Relaxed structures from a DFT study of the etch step HF(g) → F (on 1 Hf) + H (on 1 O) (HF splitting its H-F bond, starting over Hf and O) on amorphous HfO2 with 6.7 F per nm²

They can include metastable forms and reference structures, such as a clean host or a free molecule. Learned potentials proposed many of the starting structures, and made any amorphous part.

A slab (F9H7Hf28O55), relaxed in r2SCAN+rVV10 with the first 49 atoms held:
99
Lattice="11.0452 0 0 -0.3012 10.8186 0 0 0 25" pbc="T T F"
H 3.936 6.808 6
O 4.147 7.473 6.655
H 0.503 1.544 7.021
H 2.618 3.776 7.005
O 1.034 0.885 7.479
O 1.971 3.436 7.627
H 6.892 8.544 7.691
O 1.544 9.102 7.87
O 9.528 8.735 8.066
Hf 3.057 7.979 8.209
H 4.377 10.627 8.22
O 2.018 6.307 8.3
O 4.565 9.685 8.312
O 6.901 8.257 8.61
Hf -0.088 9.996 8.559
O 10.165 4.413 8.75
Hf 2.333 1.742 8.914
O 4.261 1.958 8.916
Hf 1.026 4.792 8.981
H 6.879 6.044 8.958
O 9.872 0.572 9.287
O 6.962 5.309 9.578
O 7.571 2.533 9.751
Hf 8.725 8.243 9.782
O 1.72 0.124 9.932
Hf 5.617 9.168 10.042
O 1.548 3.061 10.13
Hf 8.717 4.309 10.109
O 3.958 7.954 10.117
Hf 5.618 2.347 10.356
O 9.403 6.454 10.389
O 10.53 9.066 10.431
O 5.564 0.263 10.567
Hf 8.797 1.012 10.78
O 7.66 9.826 10.836
O 0.983 5.385 10.872
O 5.046 4.194 10.951
O 6.887 7.56 10.973
O 9.74 2.813 11.216
Hf 6.206 5.764 11.69
O 1.466 8.172 11.661
Hf 0.733 10.249 11.7
Hf -0.152 6.857 11.828
Hf 0.517 3.438 11.92
O 7.726 4.499 11.956
O 4.279 2.079 12.061
O 6.846 1.814 12.203
Hf 3.387 7.977 12.179
O 5.192 9.052 12.168
O 9.871 0.215 12.326
O 0.966 1.461 12.324
O 4.181 6.143 12.351
O 10.306 5.049 12.638
O 2.766 10.192 12.579
Hf 5.156 0.32 12.654
Hf 7.388 8.714 12.74
Hf 4.03 3.966 12.798
O 9.395 8.12 12.82
O 2.068 4.106 13.16
O 6.811 6.867 13.388
O 6.719 10.479 13.512
Hf 7.347 3.191 13.606
O 5.765 4.393 13.66
O 0.404 9.886 13.726
O 0.378 6.857 13.949
Hf 10.754 1.055 14.005
O 0.007 3.127 14.126
O 2.977 8.082 14.227
O 3.792 2.712 14.519
O 4.445 0.088 14.554
O 8.838 1.892 14.577
O 8.243 4.8 14.642
Hf 10.264 5.084 14.647
Hf 10.124 8.591 14.772
Hf 2.221 10.087 14.756
O 7.85 8.68 14.925
O 1.538 1.166 15.015
O 6.393 1.868 14.972
Hf 1.92 3.305 15.101
Hf 7.78 0.189 15.213
Hf 7.468 6.61 15.236
O 3.339 5.155 15.34
O 9.512 10.508 15.344
Hf 1.907 6.837 15.388
H 9.284 2.757 15.647
O 9.463 6.807 15.631
O 0.888 5.017 15.806
F 5.469 7.131 15.799
Hf 4.608 1.603 15.899
O 0.963 8.605 15.857
F 9.699 3.427 16.291
F 3.344 0.02 16.639
F 6.482 0.089 16.744
F 2.864 2.645 16.843
F 5.22 3.491 16.767
Hf 4.634 5.475 16.772
F 6.768 5.519 16.877
F 3.16 7.019 17.046
F 4.215 5.238 18.601

A slab (F9H7Hf28O55), relaxed in r2SCAN+rVV10 with the first 49 atoms held:
99
Lattice="11.0452 0 0 -0.3012 10.8186 0 0 0 25" pbc="T T F"
H 3.936 6.808 6
O 4.147 7.473 6.655
H 0.503 1.544 7.021
H 2.618 3.776 7.005
O 1.034 0.885 7.479
O 1.971 3.436 7.627
H 6.892 8.544 7.691
O 1.544 9.102 7.87
O 9.528 8.735 8.066
Hf 3.057 7.979 8.209
H 4.377 10.627 8.22
O 2.018 6.307 8.3
O 4.565 9.685 8.312
O 6.901 8.257 8.61
Hf -0.088 9.996 8.559
O 10.165 4.413 8.75
Hf 2.333 1.742 8.914
O 4.261 1.958 8.916
Hf 1.026 4.792 8.981
H 6.879 6.044 8.958
O 9.872 0.572 9.287
O 6.962 5.309 9.578
O 7.571 2.533 9.751
Hf 8.725 8.243 9.782
O 1.72 0.124 9.932
Hf 5.617 9.168 10.042
O 1.548 3.061 10.13
Hf 8.717 4.309 10.109
O 3.958 7.954 10.117
Hf 5.618 2.347 10.356
O 9.403 6.454 10.389
O 10.53 9.066 10.431
O 5.564 0.263 10.567
Hf 8.797 1.012 10.78
O 7.66 9.826 10.836
O 0.983 5.385 10.872
O 5.046 4.194 10.951
O 6.887 7.56 10.973
O 9.74 2.813 11.216
Hf 6.206 5.764 11.69
O 1.466 8.172 11.661
Hf 0.733 10.249 11.7
Hf -0.152 6.857 11.828
Hf 0.517 3.438 11.92
O 7.726 4.499 11.956
O 4.279 2.079 12.061
O 6.846 1.814 12.203
Hf 3.387 7.977 12.179
O 5.192 9.052 12.168
O 9.94 0.188 12.272
O 0.976 1.492 12.346
O 4.184 6.148 12.354
Hf 5.149 0.319 12.65
O 10.305 5.048 12.648
O 2.773 10.2 12.581
Hf 7.394 8.717 12.738
Hf 4.041 3.963 12.812
O 9.406 8.126 12.824
O 2.063 4.094 13.177
O 6.858 6.848 13.389
O 6.705 10.467 13.514
Hf 7.384 3.175 13.586
O 5.783 4.404 13.641
O 0.418 9.897 13.731
O 0.405 6.863 13.949
Hf 10.742 1.068 14
O -0.015 3.141 14.23
O 2.998 8.1 14.229
O 8.807 1.796 14.338
O 3.813 2.724 14.534
O 4.454 0.117 14.556
Hf 10.323 5.12 14.652
O 8.266 4.734 14.768
Hf 10.141 8.613 14.774
Hf 2.231 10.115 14.762
O 7.855 8.683 14.925
O 1.545 1.175 15.027
O 6.419 1.92 14.983
Hf 1.937 3.297 15.118
Hf 7.793 0.244 15.182
Hf 7.475 6.645 15.243
O 3.372 5.176 15.35
O 9.517 10.518 15.35
Hf 1.942 6.86 15.396
O 9.474 6.822 15.615
O 0.927 5.039 15.812
F 5.492 7.153 15.814
Hf 4.645 1.609 15.919
O 0.976 8.617 15.86
H 8.729 4.07 16.148
F 3.362 0.026 16.645
F 9.555 3.926 16.641
F 6.436 0.176 16.72
F 5.249 3.511 16.786
Hf 4.652 5.488 16.786
F 2.897 2.648 16.859
F 6.796 5.547 16.901
F 3.186 7.044 17.055
F 4.206 5.241 18.607

A slab (F9H7Hf28O55), relaxed in r2SCAN+rVV10 with the first 49 atoms held:
99
Lattice="11.0452 0 0 -0.3012 10.8186 0 0 0 25" pbc="T T F"
H 3.936 6.808 6
O 4.147 7.473 6.655
H 0.503 1.544 7.021
H 2.618 3.776 7.005
O 1.034 0.885 7.479
O 1.971 3.436 7.627
H 6.892 8.544 7.691
O 1.544 9.102 7.87
O 9.528 8.735 8.066
Hf 3.057 7.979 8.209
H 4.377 10.627 8.22
O 2.018 6.307 8.3
O 4.565 9.685 8.312
O 6.901 8.257 8.61
Hf -0.088 9.996 8.559
O 10.165 4.413 8.75
Hf 2.333 1.742 8.914
O 4.261 1.958 8.916
Hf 1.026 4.792 8.981
H 6.879 6.044 8.958
O 9.872 0.572 9.287
O 6.962 5.309 9.578
O 7.571 2.533 9.751
Hf 8.725 8.243 9.782
O 1.72 0.124 9.932
Hf 5.617 9.168 10.042
O 1.548 3.061 10.13
Hf 8.717 4.309 10.109
O 3.958 7.954 10.117
Hf 5.618 2.347 10.356
O 9.403 6.454 10.389
O 10.53 9.066 10.431
O 5.564 0.263 10.567
Hf 8.797 1.012 10.78
O 7.66 9.826 10.836
O 0.983 5.385 10.872
O 5.046 4.194 10.951
O 6.887 7.56 10.973
O 9.74 2.813 11.216
Hf 6.206 5.764 11.69
O 1.466 8.172 11.661
Hf 0.733 10.249 11.7
Hf -0.152 6.857 11.828
Hf 0.517 3.438 11.92
O 7.726 4.499 11.956
O 4.279 2.079 12.061
O 6.846 1.814 12.203
Hf 3.387 7.977 12.179
O 5.192 9.052 12.168
O 9.934 0.183 12.276
O 0.967 1.493 12.352
O 4.177 6.142 12.357
O 10.3 5.038 12.604
O 2.763 10.192 12.582
Hf 5.16 0.324 12.652
Hf 4.035 3.959 12.817
O 9.401 8.102 12.815
Hf 7.38 8.702 12.751
O 2.049 4.091 13.186
O 6.814 6.852 13.42
O 6.7 10.461 13.522
Hf 7.387 3.185 13.611
O 5.775 4.392 13.653
O 0.406 9.889 13.726
O 0.393 6.853 13.933
Hf 10.727 1.063 13.999
O 2.977 8.079 14.234
O -0.049 3.146 14.252
O 8.794 1.786 14.352
O 4.443 0.099 14.549
O 3.795 2.718 14.548
Hf 10.309 5.127 14.587
O 8.326 4.777 14.722
Hf 10.126 8.623 14.75
Hf 2.223 10.103 14.754
O 7.883 8.668 14.891
O 1.528 1.165 15.016
O 6.398 1.915 14.985
Hf 1.915 3.293 15.13
Hf 7.782 0.235 15.192
Hf 7.462 6.611 15.28
O 3.318 5.147 15.372
Hf 1.912 6.848 15.407
O 9.514 10.517 15.357
O 9.523 6.828 15.684
O 0.854 5.023 15.843
Hf 4.625 1.588 15.923
F 5.499 7.124 15.903
O 0.955 8.606 15.857
F 3.342 0.006 16.639
F 6.413 0.166 16.718
F 6.698 5.282 16.714
Hf 4.62 5.442 16.803
F 2.803 2.616 16.866
F 5.124 3.421 16.892
F 3.151 7.016 17.062
H 8.891 7.242 17.096
F 8.014 7.441 17.467
F 4.231 5.276 18.646

A slab (F9H7Hf28O55), relaxed in r2SCAN+rVV10 with the first 49 atoms held:
99
Lattice="11.0452 0 0 -0.3012 10.8186 0 0 0 25" pbc="T T F"
H 3.936 6.808 6
O 4.147 7.473 6.655
H 0.503 1.544 7.021
H 2.618 3.776 7.005
O 1.034 0.885 7.479
O 1.971 3.436 7.627
H 6.892 8.544 7.691
O 1.544 9.102 7.87
O 9.528 8.735 8.066
Hf 3.057 7.979 8.209
H 4.377 10.627 8.22
O 2.018 6.307 8.3
O 4.565 9.685 8.312
O 6.901 8.257 8.61
Hf -0.088 9.996 8.559
O 10.165 4.413 8.75
Hf 2.333 1.742 8.914
O 4.261 1.958 8.916
Hf 1.026 4.792 8.981
H 6.879 6.044 8.958
O 9.872 0.572 9.287
O 6.962 5.309 9.578
O 7.571 2.533 9.751
Hf 8.725 8.243 9.782
O 1.72 0.124 9.932
Hf 5.617 9.168 10.042
O 1.548 3.061 10.13
Hf 8.717 4.309 10.109
O 3.958 7.954 10.117
Hf 5.618 2.347 10.356
O 9.403 6.454 10.389
O 10.53 9.066 10.431
O 5.564 0.263 10.567
Hf 8.797 1.012 10.78
O 7.66 9.826 10.836
O 0.983 5.385 10.872
O 5.046 4.194 10.951
O 6.887 7.56 10.973
O 9.74 2.813 11.216
Hf 6.206 5.764 11.69
O 1.466 8.172 11.661
Hf 0.733 10.249 11.7
Hf -0.152 6.857 11.828
Hf 0.517 3.438 11.92
O 7.726 4.499 11.956
O 4.279 2.079 12.061
O 6.846 1.814 12.203
Hf 3.387 7.977 12.179
O 5.192 9.052 12.168
O 9.945 0.186 12.271
O 0.976 1.496 12.354
O 4.176 6.145 12.354
O 10.303 5.039 12.633
O 2.768 10.197 12.584
Hf 5.162 0.324 12.65
Hf 7.39 8.709 12.744
Hf 4.04 3.963 12.81
O 9.411 8.114 12.826
O 2.057 4.091 13.186
O 6.836 6.856 13.388
O 6.707 10.463 13.517
Hf 7.387 3.183 13.602
O 5.774 4.401 13.65
O 0.415 9.894 13.733
Hf 10.738 1.063 14.001
O 0.413 6.828 13.953
O 2.994 8.097 14.233
O 8.807 1.789 14.331
O -0.019 3.143 14.257
O 3.813 2.715 14.534
O 4.453 0.111 14.553
Hf 10.277 5.101 14.631
O 8.284 4.781 14.675
Hf 10.128 8.611 14.775
Hf 2.232 10.113 14.756
O 7.868 8.675 14.918
O 1.548 1.175 15.026
O 6.416 1.909 14.976
Hf 1.946 3.282 15.114
Hf 7.794 0.241 15.184
Hf 7.491 6.609 15.238
O 3.337 5.165 15.348
Hf 1.931 6.867 15.393
O 9.519 10.519 15.356
O 9.487 6.824 15.623
F 5.485 7.13 15.783
Hf 4.65 1.599 15.92
O 0.899 5.023 15.907
O 0.973 8.614 15.862
F 3.363 0.022 16.644
F 6.43 0.174 16.719
F 5.232 3.503 16.779
Hf 4.649 5.483 16.766
F 2.885 2.643 16.864
F 9.937 4.164 16.855
H 10.858 4.505 16.865
F 6.783 5.535 16.885
F 3.187 7.043 17.046
F 4.217 5.253 18.594

A slab (F9H7Hf28O55), relaxed in r2SCAN+rVV10 with the first 49 atoms held:
99
Lattice="11.0452 0 0 -0.3012 10.8186 0 0 0 25" pbc="T T F"
H 3.936 6.808 6
O 4.147 7.473 6.655
H 0.503 1.544 7.021
H 2.618 3.776 7.005
O 1.034 0.885 7.479
O 1.971 3.436 7.627
H 6.892 8.544 7.691
O 1.544 9.102 7.87
O 9.528 8.735 8.066
Hf 3.057 7.979 8.209
H 4.377 10.627 8.22
O 2.018 6.307 8.3
O 4.565 9.685 8.312
O 6.901 8.257 8.61
Hf -0.088 9.996 8.559
O 10.165 4.413 8.75
Hf 2.333 1.742 8.914
O 4.261 1.958 8.916
Hf 1.026 4.792 8.981
H 6.879 6.044 8.958
O 9.872 0.572 9.287
O 6.962 5.309 9.578
O 7.571 2.533 9.751
Hf 8.725 8.243 9.782
O 1.72 0.124 9.932
Hf 5.617 9.168 10.042
O 1.548 3.061 10.13
Hf 8.717 4.309 10.109
O 3.958 7.954 10.117
Hf 5.618 2.347 10.356
O 9.403 6.454 10.389
O 10.53 9.066 10.431
O 5.564 0.263 10.567
Hf 8.797 1.012 10.78
O 7.66 9.826 10.836
O 0.983 5.385 10.872
O 5.046 4.194 10.951
O 6.887 7.56 10.973
O 9.74 2.813 11.216
Hf 6.206 5.764 11.69
O 1.466 8.172 11.661
Hf 0.733 10.249 11.7
Hf -0.152 6.857 11.828
Hf 0.517 3.438 11.92
O 7.726 4.499 11.956
O 4.279 2.079 12.061
O 6.846 1.814 12.203
Hf 3.387 7.977 12.179
O 5.192 9.052 12.168
O 9.899 0.182 12.301
O 0.955 1.488 12.343
O 4.177 6.145 12.358
O 10.295 5.043 12.604
O 2.747 10.176 12.568
Hf 5.19 0.318 12.669
Hf 4.029 3.958 12.809
O 9.409 8.096 12.798
Hf 7.378 8.741 12.785
O 2.039 4.114 13.18
O 6.844 6.859 13.401
Hf 7.381 3.197 13.601
O 5.776 4.409 13.64
O 0.376 9.891 13.721
O 6.654 10.425 13.664
O 0.393 6.854 13.938
Hf 10.72 1.082 13.968
O -0.057 3.139 14.209
O 2.969 8.086 14.236
O 8.78 1.778 14.387
O 4.35 0.198 14.518
O 3.77 2.771 14.54
Hf 10.297 5.11 14.589
O 8.311 4.729 14.73
Hf 10.145 8.5 14.739
Hf 2.194 10.096 14.731
O 7.975 8.609 14.923
O 1.496 1.191 15.008
O 6.356 1.996 15.026
Hf 1.901 3.304 15.112
Hf 7.5 6.591 15.245
Hf 7.64 0.45 15.396
O 3.321 5.185 15.406
Hf 1.928 6.842 15.419
O 9.663 10.488 15.459
O 9.51 6.754 15.65
O 0.851 5.01 15.828
F 5.512 7.142 15.816
O 0.945 8.585 15.86
Hf 4.522 1.608 15.963
H 9.644 10.736 16.402
F 2.929 10.811 16.614
F 5.964 0.218 16.684
F 5.134 3.508 16.84
Hf 4.647 5.508 16.81
F 2.804 2.611 16.87
F 6.777 5.497 16.886
F 3.182 7.082 17.055
F 8.482 0.625 17.177
F 4.232 5.334 18.645

A slab (F9H7Hf28O55), relaxed in r2SCAN+rVV10 with the first 49 atoms held:
99
Lattice="11.0452 0 0 -0.3012 10.8186 0 0 0 25" pbc="T T F"
H 3.936 6.808 6
O 4.147 7.473 6.655
H 0.503 1.544 7.021
H 2.618 3.776 7.005
O 1.034 0.885 7.479
O 1.971 3.436 7.627
H 6.892 8.544 7.691
O 1.544 9.102 7.87
O 9.528 8.735 8.066
Hf 3.057 7.979 8.209
H 4.377 10.627 8.22
O 2.018 6.307 8.3
O 4.565 9.685 8.312
O 6.901 8.257 8.61
Hf -0.088 9.996 8.559
O 10.165 4.413 8.75
Hf 2.333 1.742 8.914
O 4.261 1.958 8.916
Hf 1.026 4.792 8.981
H 6.879 6.044 8.958
O 9.872 0.572 9.287
O 6.962 5.309 9.578
O 7.571 2.533 9.751
Hf 8.725 8.243 9.782
O 1.72 0.124 9.932
Hf 5.617 9.168 10.042
O 1.548 3.061 10.13
Hf 8.717 4.309 10.109
O 3.958 7.954 10.117
Hf 5.618 2.347 10.356
O 9.403 6.454 10.389
O 10.53 9.066 10.431
O 5.564 0.263 10.567
Hf 8.797 1.012 10.78
O 7.66 9.826 10.836
O 0.983 5.385 10.872
O 5.046 4.194 10.951
O 6.887 7.56 10.973
O 9.74 2.813 11.216
Hf 6.206 5.764 11.69
O 1.466 8.172 11.661
Hf 0.733 10.249 11.7
Hf -0.152 6.857 11.828
Hf 0.517 3.438 11.92
O 7.726 4.499 11.956
O 4.279 2.079 12.061
O 6.846 1.814 12.203
Hf 3.387 7.977 12.179
O 5.192 9.052 12.168
O 9.939 0.178 12.263
O 0.983 1.48 12.331
O 4.188 6.155 12.368
Hf 5.183 0.335 12.636
O 10.311 5.071 12.615
O 2.791 10.203 12.558
Hf 7.368 8.707 12.734
Hf 4.045 3.957 12.807
O 9.397 8.122 12.788
O 2.07 4.091 13.177
O 6.897 6.825 13.36
O 6.704 10.467 13.52
Hf 7.396 3.188 13.607
O 5.781 4.415 13.655
O 0.413 9.874 13.72
Hf 10.733 1.054 13.983
O 0.387 6.898 14.046
O -0.054 3.126 14.149
O 8.798 1.783 14.326
O 2.858 8.129 14.283
O 4.475 0.172 14.529
O 3.826 2.761 14.546
Hf 10.309 5.138 14.6
Hf 10.046 8.612 14.712
Hf 2.296 10.122 14.676
O 8.322 4.717 14.758
O 7.864 8.658 14.882
O 1.52 1.183 15.01
O 6.428 1.948 15
Hf 1.912 3.247 15.1
Hf 7.778 0.262 15.185
Hf 7.504 6.566 15.223
O 9.49 10.52 15.348
O 3.264 5.172 15.513
Hf 1.883 6.751 15.632
O 9.47 6.833 15.626
F 5.529 7.071 15.646
O 0.827 4.875 15.795
Hf 4.648 1.634 15.933
O 0.911 8.88 15.93
F 3.377 0.005 16.603
F 6.411 0.193 16.722
F 5.228 3.529 16.82
Hf 4.688 5.536 16.814
F 2.887 2.591 16.851
F 6.817 5.592 16.943
H 0.87 8.887 16.897
F 3.479 7.233 16.955
F 1.012 6.895 17.362
F 4.279 5.369 18.648

A slab (F9H7Hf28O55), relaxed in r2SCAN+rVV10 with the first 49 atoms held:
99
Lattice="11.0452 0 0 -0.3012 10.8186 0 0 0 25" pbc="T T F"
H 3.936 6.808 6
O 4.147 7.473 6.655
H 0.503 1.544 7.021
H 2.618 3.776 7.005
O 1.034 0.885 7.479
O 1.971 3.436 7.627
H 6.892 8.544 7.691
O 1.544 9.102 7.87
O 9.528 8.735 8.066
Hf 3.057 7.979 8.209
H 4.377 10.627 8.22
O 2.018 6.307 8.3
O 4.565 9.685 8.312
O 6.901 8.257 8.61
Hf -0.088 9.996 8.559
O 10.165 4.413 8.75
Hf 2.333 1.742 8.914
O 4.261 1.958 8.916
Hf 1.026 4.792 8.981
H 6.879 6.044 8.958
O 9.872 0.572 9.287
O 6.962 5.309 9.578
O 7.571 2.533 9.751
Hf 8.725 8.243 9.782
O 1.72 0.124 9.932
Hf 5.617 9.168 10.042
O 1.548 3.061 10.13
Hf 8.717 4.309 10.109
O 3.958 7.954 10.117
Hf 5.618 2.347 10.356
O 9.403 6.454 10.389
O 10.53 9.066 10.431
O 5.564 0.263 10.567
Hf 8.797 1.012 10.78
O 7.66 9.826 10.836
O 0.983 5.385 10.872
O 5.046 4.194 10.951
O 6.887 7.56 10.973
O 9.74 2.813 11.216
Hf 6.206 5.764 11.69
O 1.466 8.172 11.661
Hf 0.733 10.249 11.7
Hf -0.152 6.857 11.828
Hf 0.517 3.438 11.92
O 7.726 4.499 11.956
O 4.279 2.079 12.061
O 6.846 1.814 12.203
Hf 3.387 7.977 12.179
O 5.192 9.052 12.168
O 9.962 0.173 12.242
O 0.978 1.496 12.345
O 4.195 6.142 12.371
Hf 5.164 0.294 12.649
O 10.292 5.039 12.608
O 2.783 10.165 12.568
Hf 4.052 3.941 12.834
O 9.391 8.115 12.83
Hf 7.359 8.76 12.792
O 2.058 4.087 13.192
O 6.848 6.858 13.405
Hf 7.468 3.207 13.528
O 5.817 4.37 13.633
O 6.63 10.478 13.637
O 0.423 9.876 13.713
O 0.415 6.841 13.929
Hf 10.721 1.049 13.98
O -0.057 3.134 14.232
O 2.994 8.084 14.237
O 8.767 1.721 14.267
O 4.367 0.248 14.516
O 3.816 2.76 14.593
Hf 10.315 5.125 14.598
O 8.33 4.718 14.738
Hf 2.209 10.091 14.728
Hf 10.137 8.578 14.764
O 1.532 1.175 15.003
O 7.877 8.656 14.967
Hf 1.908 3.282 15.117
O 6.478 2.138 15.237
Hf 7.491 6.587 15.246
O 9.579 10.473 15.315
Hf 7.897 0.226 15.389
O 3.338 5.17 15.41
Hf 1.931 6.842 15.408
O 9.487 6.792 15.625
O 0.867 5.008 15.835
F 5.526 7.136 15.886
O 0.965 8.59 15.85
Hf 4.505 1.551 16.018
H 6.884 2.582 16.004
F 6.029 0.095 16.533
F 2.964 10.765 16.637
F 6.761 5.397 16.825
Hf 4.637 5.49 16.833
F 2.794 2.548 16.889
F 5.1 3.457 16.939
F 8.294 1.222 17.018
F 3.175 7.059 17.063
F 4.236 5.34 18.674
